Relaxed structures from a DFT study of Cl on Te's site at the intrinsic stacking fault on (111) in ZnTe (F-43m)

They can include metastable forms and reference structures, such as a clean host or a free molecule. Learned potentials proposed many of the starting structures, and made any amorphous part.

A guest at one site (ClTe95Zn96, charge +1), relaxed in r2SCAN:
192
Lattice="12.9704 -7.4884 0 0 14.9769 0 0 0 28.2747" pbc="T T T"
Te 6.49 -3.744 2.63
Te 10.81 -3.74 2.628
Te 0 0.003 2.632
Te 4.321 0.002 2.632
Te 8.646 0.003 2.625
Te 2.161 3.748 2.628
Te 6.481 3.745 2.63
Te 10.809 3.749 2.633
Te 0 7.501 2.634
Te 4.325 7.492 2.625
Te 8.65 7.49 2.632
Te 2.162 11.237 2.633
Zn 8.652 -4.991 3.509
Zn 2.16 -1.245 3.511
Zn 6.485 -1.246 3.501
Zn 10.809 -1.242 3.499
Zn 0 2.499 3.505
Zn 4.319 2.498 3.509
Zn 8.645 2.499 3.502
Zn 2.162 6.247 3.499
Zn 6.486 6.243 3.501
Zn 10.812 6.244 3.511
Zn 0 9.997 3.52
Zn 4.326 9.987 3.502
Te 8.655 -4.989 6.166
Te 2.161 -1.241 6.171
Te 6.486 -1.243 6.154
Te 10.808 -1.237 6.152
Te 0 2.504 6.163
Te 4.316 2.5 6.166
Te 8.644 2.5 6.155
Te 6.485 6.246 6.154
Te 10.81 6.247 6.171
Te 2.163 6.251 6.152
Te 0 10.009 6.181
Te 4.327 9.988 6.155
Zn 10.817 -6.236 7.042
Zn 4.329 -2.494 7.026
Zn 8.649 -2.487 7.027
Zn 2.154 1.253 7.042
Zn 6.483 1.252 7.03
Zn 10.808 1.257 7.029
Zn 0 5.007 7.02
Zn 4.323 5.001 7.027
Zn 8.643 4.995 7.026
Zn 2.164 8.745 7.029
Zn 6.489 8.74 7.03
Zn 0 12.507 7.068
Te 10.798 -6.219 9.718
Te 4.33 -2.496 9.682
Te 8.643 -2.481 9.68
Te 2.174 1.27 9.718
Te 6.483 1.254 9.686
Te 10.808 1.254 9.684
Te 0 5.013 9.673
Te 4.328 5.007 9.68
Te 8.641 4.992 9.682
Te 2.164 8.742 9.684
Te 6.488 8.743 9.686
Te 0 12.523 9.754
Zn 0 0.065 10.536
Zn 10.802 3.745 10.545
Zn 2.17 11.234 10.545
Zn 6.493 -3.741 10.57
Zn 10.809 -3.706 10.556
Zn 4.337 -0.008 10.565
Zn 8.643 0.01 10.574
Zn 6.478 3.748 10.57
Zn 2.162 3.783 10.556
Zn 0.001 7.502 10.57
Zn 4.328 7.498 10.574
Zn 8.634 7.48 10.565
Te 10.829 -3.717 13.214
Te 4.273 -0.013 13.224
Te 8.621 -0.008 13.233
Cl 0 0.262 13.159
Te 6.483 3.74 13.229
Te 10.763 3.736 13.216
Te 2.142 3.771 13.214
Te 0 7.509 13.23
Te 4.35 7.48 13.233
Te 8.698 7.475 13.224
Te 2.208 11.224 13.216
Te 6.488 11.229 13.23
Zn 10.798 -6.178 14.107
Zn 8.642 -2.503 14.135
Zn 6.455 1.247 14.132
Zn 10.784 1.223 14.135
Zn 2.173 1.31 14.107
Zn 0 5.026 14.143
Zn 4.328 4.985 14.135
Zn 2.187 8.712 14.135
Zn 6.516 8.735 14.132
Zn 4.351 -2.493 14.166
Zn 8.619 4.995 14.166
Zn 0 12.025 14.283
Te 2.142 1.234 16.741
Te 10.829 8.722 16.741
Te 8.65 -2.508 16.781
Te 6.478 1.239 16.779
Te 10.804 1.236 16.782
Te 0 4.994 16.783
Te 4.322 4.98 16.781
Te 8.643 4.981 16.799
Te 2.168 8.724 16.782
Te 6.493 8.727 16.779
Te 0 12.467 16.826
Te 4.329 12.469 16.799
Zn 10.815 -3.751 17.664
Zn 0.001 0.018 17.681
Zn 4.319 -0.006 17.666
Zn 8.64 -0.013 17.677
Zn 2.157 3.737 17.664
Zn 6.475 3.73 17.684
Zn 10.789 3.718 17.697
Zn 0.001 7.487 17.682
Zn 4.331 7.476 17.677
Zn 8.653 7.482 17.666
Zn 2.183 11.206 17.697
Zn 6.497 11.218 17.684
Te 10.81 -3.757 20.303
Te 4.317 -0.002 20.305
Te 8.644 -0.009 20.314
Te 2.161 3.731 20.303
Te 6.485 3.736 20.319
Te 10.807 3.732 20.328
Te 0 7.48 20.317
Te 4.327 7.479 20.314
Te 8.654 7.487 20.305
Te 2.164 11.221 20.328
Te 6.486 11.225 20.319
Te 0 14.965 20.31
Zn 6.479 -1.253 21.197
Zn 10.807 -1.26 21.197
Zn 0 2.491 21.199
Zn 4.322 2.491 21.203
Zn 8.642 2.483 21.209
Zn 2.164 6.229 21.196
Zn 6.492 6.235 21.197
Zn 10.805 6.232 21.203
Zn 0 9.972 21.211
Zn 4.329 9.972 21.209
Zn 8.649 9.98 21.203
Zn 2.167 13.721 21.203
Te 6.482 -1.251 23.841
Te 10.808 -1.254 23.84
Te 0 2.492 23.841
Te 4.322 2.492 23.844
Te 8.646 2.49 23.849
Te 2.163 6.234 23.84
Te 6.489 6.237 23.841
Te 10.81 6.237 23.844
Te 4.325 9.979 23.849
Te 8.649 9.981 23.844
Te 2.161 13.725 23.844
Te 0 9.979 23.85
Zn 8.645 -2.499 24.725
Zn 2.161 1.245 24.728
Zn 6.483 1.243 24.729
Zn 10.808 1.241 24.729
Zn 0 4.989 24.727
Zn 4.326 4.99 24.725
Zn 8.648 4.988 24.73
Zn 2.163 8.729 24.729
Zn 6.489 8.732 24.729
Zn 10.81 8.733 24.728
Zn 0 12.477 24.73
Zn 4.323 12.476 24.73
Te 10.81 -6.241 27.374
Te 4.324 -2.498 27.376
Te 8.647 -2.497 27.371
Te 2.161 1.248 27.374
Te 6.483 1.246 27.374
Te 10.809 1.248 27.375
Te 0 4.995 27.374
Te 4.324 4.992 27.371
Te 8.647 4.991 27.376
Te 2.163 8.736 27.375
Te 6.488 8.735 27.374
Te 0 12.48 27.376
Zn 6.488 -3.745 28.254
Zn 10.809 -3.744 28.252
Zn 0 0 28.255
Zn 4.321 -0.001 28.256
Zn 8.646 -0.001 28.251
Zn 2.162 3.745 28.252
Zn 6.484 3.743 28.254
Zn 10.81 3.744 28.256
Zn 0 7.492 28.257
Zn 4.325 7.488 28.251
Zn 8.65 7.488 28.256
Zn 2.162 11.232 28.256

A guest at one site (ClTe95Zn96, charge +1), relaxed in r2SCAN:
192
Lattice="12.9704 -7.4884 0 0 14.9769 0 0 0 28.2747" pbc="T T T"
Te 6.488 -3.746 2.625
Te 10.819 -3.75 2.642
Te 0 0 2.635
Te 4.324 0 2.635
Te 8.65 -0.002 2.625
Te 2.162 3.745 2.635
Te 6.476 3.739 2.642
Te 10.806 3.742 2.625
Te 0 7.492 2.625
Te 4.324 7.492 2.625
Te 8.644 7.487 2.625
Te 2.162 11.244 2.642
Zn 6.491 -1.251 3.495
Zn 2.162 -1.234 3.517
Zn 10.812 -1.247 3.501
Zn 0.012 2.49 3.517
Zn 4.312 2.49 3.517
Zn 8.646 2.493 3.501
Zn 12.969 2.499 3.501
Zn 2.162 6.247 3.495
Zn 6.482 6.241 3.501
Zn 10.803 6.237 3.495
Zn 4.326 9.987 3.501
Zn 8.649 9.982 3.501
Te 6.494 -1.253 6.151
Te 2.162 -1.247 6.196
Te 10.81 -1.246 6.157
Te 0.001 2.496 6.196
Te 4.323 2.496 6.195
Te 8.649 2.495 6.157
Te 12.968 2.496 6.157
Te 6.485 6.243 6.157
Te 10.801 6.236 6.15
Te 2.162 6.25 6.15
Te 4.326 9.984 6.157
Te 8.645 9.983 6.157
Zn 4.342 -2.502 7.023
Zn 8.654 -2.5 7.036
Zn 2.162 1.248 6.988
Zn 6.5 1.235 7.023
Zn 10.809 1.248 7.042
Zn 0.005 5.011 7.023
Zn 4.32 5.011 7.023
Zn 8.64 4.988 7.036
Zn 12.953 4.987 7.023
Zn 2.162 8.745 7.036
Zn 6.485 8.737 7.042
Zn 10.795 8.724 7.023
Te 10.826 -6.221 9.675
Te 8.639 -2.491 9.685
Te 12.962 -2.521 9.675
Cl 2.164 1.248 9.679
Te 10.809 1.248 9.691
Te 6.468 1.268 9.675
Te 4.332 4.968 9.675
Te 8.655 4.997 9.685
Te 2.162 8.727 9.685
Te 6.485 8.737 9.691
Te 0.026 12.486 9.675
Te 4.298 12.486 9.675
Zn 6.481 -3.738 10.587
Zn 10.789 -3.733 10.599
Zn 4.413 -0.052 10.613
Zn 8.64 0.001 10.586
Zn 10.813 3.75 10.587
Zn 2.162 3.85 10.614
Zn 6.505 3.755 10.599
Zn 12.877 7.435 10.615
Zn 0.003 7.482 10.587
Zn 4.321 7.482 10.586
Zn 8.654 7.489 10.587
Zn 2.162 11.211 10.599
Te 6.482 -3.742 13.233
Te 10.802 -3.74 13.239
Te 0.017 0.01 13.228
Te 4.306 0.01 13.228
Te 8.644 0.002 13.233
Te 2.162 3.724 13.228
Te 6.492 3.748 13.239
Te 10.812 3.746 13.233
Te 0 7.485 13.233
Te 4.324 7.485 13.233
Te 8.65 7.49 13.233
Te 2.162 11.225 13.239
Zn 10.803 -6.234 14.131
Zn 8.639 -2.491 14.139
Zn 12.962 -2.495 14.131
Zn 10.809 1.248 14.134
Zn 6.49 1.254 14.131
Zn 4.332 4.994 14.131
Zn 8.655 4.997 14.139
Zn 2.162 8.727 14.139
Zn 6.485 8.737 14.134
Zn 0.003 12.473 14.131
Zn 4.32 12.473 14.131
Zn 2.162 1.248 14.159
Te 10.811 -6.242 16.777
Te 4.324 -2.493 16.776
Te 8.647 -2.496 16.783
Te 2.162 1.248 16.791
Te 6.483 1.246 16.776
Te 10.809 1.248 16.78
Te 0.003 4.991 16.776
Te 4.321 4.991 16.776
Te 8.647 4.992 16.783
Te 2.162 8.737 16.783
Te 6.485 8.737 16.78
Te 0 12.484 16.777
Zn 6.485 -3.744 17.672
Zn 10.811 -3.745 17.67
Zn 4.328 -0.002 17.678
Zn 8.647 0 17.672
Zn 2.162 3.749 17.678
Zn 6.483 3.743 17.67
Zn 10.809 3.744 17.672
Zn 0 7.489 17.672
Zn 4.324 7.489 17.672
Zn 8.647 7.489 17.672
Zn 12.966 7.486 17.678
Zn 2.162 11.235 17.67
Te 6.485 -3.744 20.313
Te 10.809 -3.745 20.31
Te 0 0 20.317
Te 4.324 0 20.316
Te 8.646 0.001 20.313
Te 2.162 3.745 20.317
Te 6.485 3.744 20.31
Te 10.81 3.745 20.313
Te 0 7.488 20.313
Te 4.324 7.488 20.313
Te 8.648 7.489 20.313
Te 2.162 11.234 20.31
Zn 8.647 -4.992 21.196
Zn 2.162 -1.249 21.198
Zn 6.487 -1.249 21.2
Zn 10.808 -1.248 21.196
Zn -0.001 2.497 21.198
Zn 4.325 2.497 21.198
Zn 8.647 2.497 21.196
Zn 2.162 6.242 21.2
Zn 6.486 6.24 21.196
Zn 10.807 6.24 21.2
Zn 0.001 9.985 21.196
Zn 4.323 9.985 21.196
Te 8.648 -4.992 23.842
Te 2.162 -1.248 23.844
Te 6.487 -1.249 23.846
Te 10.81 -1.249 23.842
Te 0 2.496 23.844
Te 4.324 2.496 23.844
Te 8.646 2.496 23.842
Te 2.162 6.242 23.847
Te 6.485 6.24 23.842
Te 10.807 6.24 23.847
Te 0.001 9.986 23.842
Te 4.323 9.986 23.842
Zn 10.809 -6.24 24.725
Zn 4.324 -2.496 24.725
Zn 8.65 -2.498 24.725
Zn 2.162 1.248 24.723
Zn 6.485 1.248 24.725
Zn 10.809 1.248 24.719
Zn 0 4.992 24.725
Zn 4.323 4.992 24.725
Zn 8.644 4.991 24.725
Zn 2.162 8.74 24.725
Zn 6.485 8.737 24.719
Zn 0 12.481 24.725
Te 10.809 -6.241 27.376
Te 4.324 -2.495 27.376
Te 8.653 -2.499 27.377
Te 2.162 1.248 27.375
Te 6.485 1.247 27.376
Te 10.809 1.248 27.369
Te 0.001 4.992 27.376
Te 4.322 4.992 27.376
Te 8.642 4.989 27.376
Te 2.162 8.743 27.377
Te 6.485 8.737 27.369
Te 0 12.482 27.376
Zn 6.487 -3.745 28.246
Zn 8.649 -0.001 28.246
Zn 10.807 3.743 28.246
Zn 0.001 7.491 28.246
Zn 4.323 7.491 28.246
Zn 8.645 7.487 28.246
Zn 10.815 -3.747 28.259
Zn 0.001 0.001 28.251
Zn 4.323 0.001 28.251
Zn 2.162 3.743 28.251
Zn 6.48 3.741 28.258
Zn 2.162 11.239 28.259

A guest at one site (ClTe95Zn96, charge +1), relaxed in r2SCAN:
192
Lattice="12.9704 -7.4884 0 0 14.9769 0 0 0 28.2747" pbc="T T T"
Te 6.486 -3.745 2.621
Te 10.81 -3.744 2.623
Te 0 0 2.624
Te 4.324 -0.001 2.623
Te 8.647 0 2.619
Te 2.162 3.745 2.623
Te 6.485 3.744 2.621
Te 10.808 3.744 2.623
Te 0 7.489 2.621
Te 4.324 7.488 2.619
Te 8.647 7.487 2.623
Te 2.163 11.232 2.623
Zn 8.648 -4.993 3.494
Zn 2.162 -1.248 3.496
Zn 6.488 -1.249 3.496
Zn 10.809 -1.246 3.496
Zn 0.001 2.496 3.496
Zn 4.324 2.496 3.494
Zn 8.646 2.494 3.496
Zn 2.163 6.242 3.496
Zn 6.484 6.24 3.496
Zn 10.809 6.24 3.496
Zn 0.001 9.984 3.494
Zn 4.325 9.983 3.496
Te 6.489 -1.249 6.15
Te 10.808 -1.245 6.15
Te 8.645 2.493 6.15
Te 2.163 6.244 6.15
Te 6.482 6.239 6.15
Te 4.326 9.981 6.15
Te 8.642 -4.99 6.15
Te 2.164 -1.249 6.154
Te 0 2.498 6.154
Te 4.329 2.499 6.15
Te 10.808 6.239 6.154
Te 0 9.978 6.15
Zn 10.801 -6.236 7.007
Zn 4.331 -2.5 7.016
Zn 8.651 -2.494 7.03
Zn 6.486 1.243 7.029
Zn 10.805 1.25 7.029
Zn 2.17 1.253 7.007
Zn 0.001 5 7.016
Zn 4.32 4.994 7.029
Zn 8.641 4.988 7.016
Zn 2.166 8.738 7.029
Zn 6.486 8.732 7.03
Zn 0.001 12.471 7.007
Te 10.772 -6.219 9.687
Te 4.34 -2.506 9.672
Te 8.651 -2.495 9.685
Te 6.485 1.243 9.685
Te 2.2 1.269 9.687
Te 10.805 1.25 9.685
Te 0 5.011 9.672
Te 4.32 4.994 9.685
Te 8.631 4.983 9.672
Te 2.166 8.739 9.685
Te 6.486 8.732 9.685
Te 0 12.437 9.687
Zn 0.001 0 10.131
Zn 6.499 -3.752 10.574
Zn 10.823 -3.71 10.57
Zn 4.347 -0.029 10.57
Zn 8.647 0 10.58
Zn 6.472 3.736 10.574
Zn 10.772 3.738 10.57
Zn 2.149 3.779 10.57
Zn 0.001 7.504 10.574
Zn 4.324 7.488 10.58
Zn 8.624 7.459 10.57
Zn 2.199 11.227 10.57
Te 6.496 -3.751 13.229
Te 10.846 -3.773 13.226
Te 4.28 -0.019 13.226
Te 8.647 0 13.236
Te 2.125 3.716 13.226
Te 6.475 3.738 13.229
Te 10.815 3.79 13.226
Te 0 7.501 13.229
Te 4.324 7.488 13.236
Te 8.691 7.47 13.226
Te 2.156 11.279 13.226
Cl 0 0.001 13.467
Zn 4.343 -2.508 14.146
Zn 8.663 -2.51 14.129
Zn 6.465 1.241 14.129
Zn 10.813 1.268 14.129
Zn 0 5.014 14.146
Zn 4.308 4.978 14.129
Zn 8.628 4.981 14.146
Zn 6.505 8.729 14.129
Zn 2.158 8.757 14.129
Zn 10.791 -6.23 14.177
Zn 2.18 1.259 14.177
Zn 0 12.458 14.177
Te 10.823 -6.248 16.795
Te 4.332 -2.501 16.786
Te 8.653 -2.499 16.776
Te 2.148 1.24 16.795
Te 6.481 1.244 16.776
Te 10.808 1.254 16.776
Te 0 5.001 16.786
Te 4.318 4.99 16.776
Te 8.64 4.988 16.786
Te 2.163 8.742 16.776
Te 6.491 8.733 16.776
Te 0.001 12.497 16.795
Zn 6.496 -3.75 17.675
Zn 10.812 -3.734 17.676
Zn 0 0 17.71
Zn 4.331 -0.008 17.676
Zn 8.647 0 17.668
Zn 6.475 3.738 17.675
Zn 10.799 3.742 17.676
Zn 2.159 3.754 17.676
Zn 0.001 7.5 17.675
Zn 4.324 7.488 17.668
Zn 8.641 7.481 17.676
Zn 2.172 11.23 17.676
Te 6.487 -3.745 20.312
Te 10.809 -3.746 20.312
Te 0 0 20.334
Te 4.323 0 20.312
Te 8.647 0 20.306
Te 2.162 3.743 20.312
Te 6.484 3.743 20.312
Te 10.81 3.745 20.312
Te 0 7.49 20.312
Te 4.324 7.488 20.306
Te 8.649 7.489 20.312
Te 2.161 11.233 20.312
Zn 8.647 -4.992 21.2
Zn 2.168 -1.252 21.205
Zn 6.487 -1.248 21.195
Zn 10.808 -1.247 21.195
Zn 0 2.502 21.205
Zn 4.324 2.496 21.2
Zn 8.647 2.495 21.195
Zn 2.163 6.241 21.195
Zn 6.484 6.24 21.195
Zn 10.803 6.237 21.205
Zn 0 9.984 21.2
Zn 4.325 9.983 21.195
Te 8.648 -4.993 23.841
Te 2.163 -1.249 23.845
Te 6.486 -1.248 23.838
Te 10.809 -1.248 23.838
Te 0 2.497 23.845
Te 4.323 2.496 23.841
Te 8.647 2.496 23.838
Te 2.162 6.24 23.838
Te 6.485 6.24 23.838
Te 10.808 6.239 23.845
Te 0 9.985 23.841
Te 4.324 9.984 23.838
Zn 10.809 -6.24 24.724
Zn 4.326 -2.498 24.723
Zn 8.648 -2.496 24.721
Zn 2.163 1.248 24.724
Zn 6.486 1.247 24.721
Zn 10.808 1.248 24.721
Zn 0 4.995 24.723
Zn 4.324 4.993 24.721
Zn 8.645 4.991 24.723
Zn 2.163 8.736 24.721
Zn 6.485 8.736 24.721
Zn 0 12.48 24.724
Te 10.809 -6.241 27.37
Te 4.325 -2.497 27.369
Te 8.648 -2.497 27.367
Te 2.162 1.248 27.37
Te 6.485 1.247 27.367
Te 10.809 1.248 27.367
Te 0 4.993 27.369
Te 4.323 4.992 27.367
Te 8.646 4.991 27.369
Te 2.162 8.737 27.367
Te 6.486 8.736 27.367
Te 0 12.48 27.37
Zn 6.487 -3.745 28.245
Zn 10.81 -3.744 28.246
Zn 0.001 0 28.247
Zn 4.324 -0.001 28.246
Zn 8.647 0 28.244
Zn 2.162 3.745 28.246
Zn 6.485 3.743 28.245
Zn 10.808 3.744 28.247
Zn 0.001 7.49 28.245
Zn 4.324 7.488 28.244
Zn 8.647 7.488 28.246
Zn 2.163 11.232 28.246

A guest at one site (ClTe95Zn96, charge +1), relaxed in r2SCAN:
192
Lattice="12.9704 -7.4884 0 0 14.9769 0 0 0 28.2747" pbc="T T T"
Te 10.809 -3.751 2.63
Te 4.32 -0.005 2.632
Te 8.645 -0.006 2.623
Te 12.968 0 2.628
Te 2.158 3.739 2.632
Te 6.475 3.735 2.632
Te 10.805 3.74 2.627
Te 4.32 7.485 2.623
Te 8.644 7.482 2.627
Te 12.968 7.484 2.63
Te 2.159 11.231 2.63
Te 6.487 11.225 2.628
Zn 12.969 -4.999 3.51
Zn 6.484 -1.254 3.5
Zn 10.807 -1.252 3.499
Zn 4.313 2.487 3.518
Zn 8.642 2.49 3.497
Zn 12.967 2.497 3.507
Zn 2.159 6.238 3.5
Zn 6.48 6.234 3.497
Zn 10.806 6.236 3.504
Zn 4.322 9.981 3.499
Zn 8.648 9.976 3.507
Zn 2.158 13.726 3.51
Te 8.638 2.487 6.15
Te 6.475 6.233 6.15
Te 12.965 -5 6.169
Te 6.484 -1.256 6.153
Te 10.804 -1.254 6.152
Te 4.302 2.481 6.179
Te 12.964 2.498 6.165
Te 2.157 6.238 6.153
Te 10.802 6.233 6.161
Te 4.319 9.979 6.152
Te 8.648 9.973 6.165
Te 2.155 13.723 6.169
Zn 8.645 -2.504 7.028
Zn 12.966 -2.496 7.024
Zn 6.479 1.239 7.027
Zn 10.801 1.242 7.025
Zn 4.315 4.986 7.027
Zn 8.634 4.982 7.018
Zn 12.962 4.994 7.04
Zn 2.157 8.734 7.028
Zn 6.478 8.728 7.025
Zn 10.809 8.724 7.04
Zn 4.324 12.472 7.024
Zn 2.139 1.232 7.066
Te 8.643 -2.505 9.684
Te 12.967 -2.494 9.68
Te 6.481 1.241 9.682
Te 10.798 1.234 9.678
Te 4.318 4.988 9.682
Te 8.629 4.979 9.671
Te 12.958 4.968 9.716
Te 2.155 8.733 9.684
Te 6.47 8.729 9.678
Te 10.784 8.733 9.716
Te 4.327 12.472 9.68
Te 2.125 1.224 9.752
Zn 4.327 -0.01 10.543
Zn 2.157 3.747 10.543
Zn 12.914 7.453 10.533
Zn 10.809 -3.732 10.563
Zn 8.64 -0.012 10.572
Zn 12.964 0.002 10.568
Zn 6.473 3.734 10.569
Zn 10.775 3.722 10.554
Zn 4.313 7.484 10.572
Zn 8.614 7.466 10.554
Zn 2.176 11.222 10.563
Zn 6.486 11.221 10.568
Te 10.845 -3.785 13.222
Te 6.49 -3.748 13.228
Te 4.354 -0.038 13.214
Te 8.668 -0.022 13.231
Te 6.468 3.731 13.228
Te 10.775 3.745 13.212
Te 2.147 3.785 13.214
Cl 12.743 7.354 13.158
Te 0.002 7.49 13.228
Te 4.318 7.513 13.231
Te 8.634 7.455 13.212
Te 2.148 11.28 13.222
Zn 8.663 -2.525 14.131
Zn 6.519 1.236 14.133
Zn 10.817 1.245 14.134
Zn 12.921 4.95 14.105
Zn 4.332 5.023 14.133
Zn 8.617 4.972 14.142
Zn 6.489 8.741 14.134
Zn 10.75 8.711 14.105
Zn 2.147 8.76 14.131
Zn 12.954 -2.477 14.165
Zn 4.335 12.452 14.165
Zn 2.558 1.474 14.282
Te 10.831 -6.254 16.739
Te 0.003 12.502 16.739
Te 4.336 -2.498 16.797
Te 8.659 -2.501 16.777
Te 6.499 1.246 16.781
Te 2.174 1.252 16.824
Te 10.818 1.253 16.779
Te 0.008 4.999 16.797
Te 4.332 5 16.781
Te 8.646 4.988 16.781
Te 2.167 8.744 16.777
Te 6.497 8.737 16.779
Zn 6.503 -3.749 17.682
Zn 10.817 -3.749 17.664
Zn 4.357 -0.008 17.696
Zn 8.662 -0.003 17.675
Zn 6.486 3.742 17.68
Zn 10.812 3.75 17.662
Zn 2.175 3.773 17.696
Zn 0.007 7.502 17.682
Zn 4.331 7.498 17.675
Zn 8.656 7.484 17.662
Zn 12.955 7.476 17.679
Zn 2.165 11.237 17.664
Te 10.814 -3.753 20.303
Te 6.493 -3.744 20.317
Te 0.01 0.003 20.308
Te 4.335 0.001 20.326
Te 8.657 -0.001 20.312
Te 2.171 3.749 20.326
Te 6.492 3.745 20.315
Te 10.82 3.748 20.301
Te 0.007 7.49 20.317
Te 4.33 7.493 20.312
Te 8.659 7.491 20.301
Te 2.16 11.237 20.303
Zn 8.653 -4.994 21.202
Zn 2.171 -1.251 21.201
Zn 10.816 -1.254 21.196
Zn 6.499 -1.249 21.207
Zn 0.005 2.501 21.201
Zn 4.335 2.499 21.21
Zn 8.658 2.497 21.195
Zn 2.17 6.248 21.207
Zn 6.495 6.244 21.195
Zn 10.814 6.24 21.197
Zn 0.004 9.986 21.201
Zn 4.325 9.989 21.196
Te 8.651 -4.995 23.842
Te 10.814 -1.253 23.839
Te 2.165 -1.249 23.842
Te 6.491 -1.249 23.847
Te 0.004 2.494 23.842
Te 4.328 2.496 23.849
Te 8.653 2.496 23.838
Te 2.166 6.242 23.847
Te 6.49 6.241 23.838
Te 10.813 6.24 23.839
Te 0.003 9.985 23.842
Te 4.325 9.986 23.839
Zn 10.812 -6.243 24.726
Zn 4.327 -2.497 24.728
Zn 8.653 -2.499 24.727
Zn 2.165 1.247 24.728
Zn 6.492 1.248 24.727
Zn 10.812 1.245 24.723
Zn 0.004 4.991 24.728
Zn 4.329 4.994 24.727
Zn 8.65 4.991 24.725
Zn 2.165 8.739 24.727
Zn 6.487 8.737 24.723
Zn 0.003 12.48 24.726
Te 8.65 -2.501 27.373
Te 2.162 1.245 27.374
Te 6.486 1.245 27.373
Te 10.809 1.245 27.369
Te 0.001 4.99 27.374
Te 4.324 4.99 27.373
Te 8.645 4.988 27.372
Te 2.162 8.737 27.373
Te 6.486 8.734 27.369
Te 10.81 8.733 27.372
Te 0 12.479 27.372
Te 4.325 12.478 27.374
Zn 8.648 -0.004 28.249
Zn 4.323 7.487 28.249
Zn 10.811 -3.749 28.254
Zn 4.324 -0.003 28.254
Zn 2.162 3.741 28.254
Zn 6.483 3.74 28.256
Zn 10.808 3.741 28.25
Zn 0 7.488 28.252
Zn 8.647 7.485 28.25
Zn 2.161 11.232 28.254
Zn 6.488 11.229 28.252
Zn 0 14.974 28.253
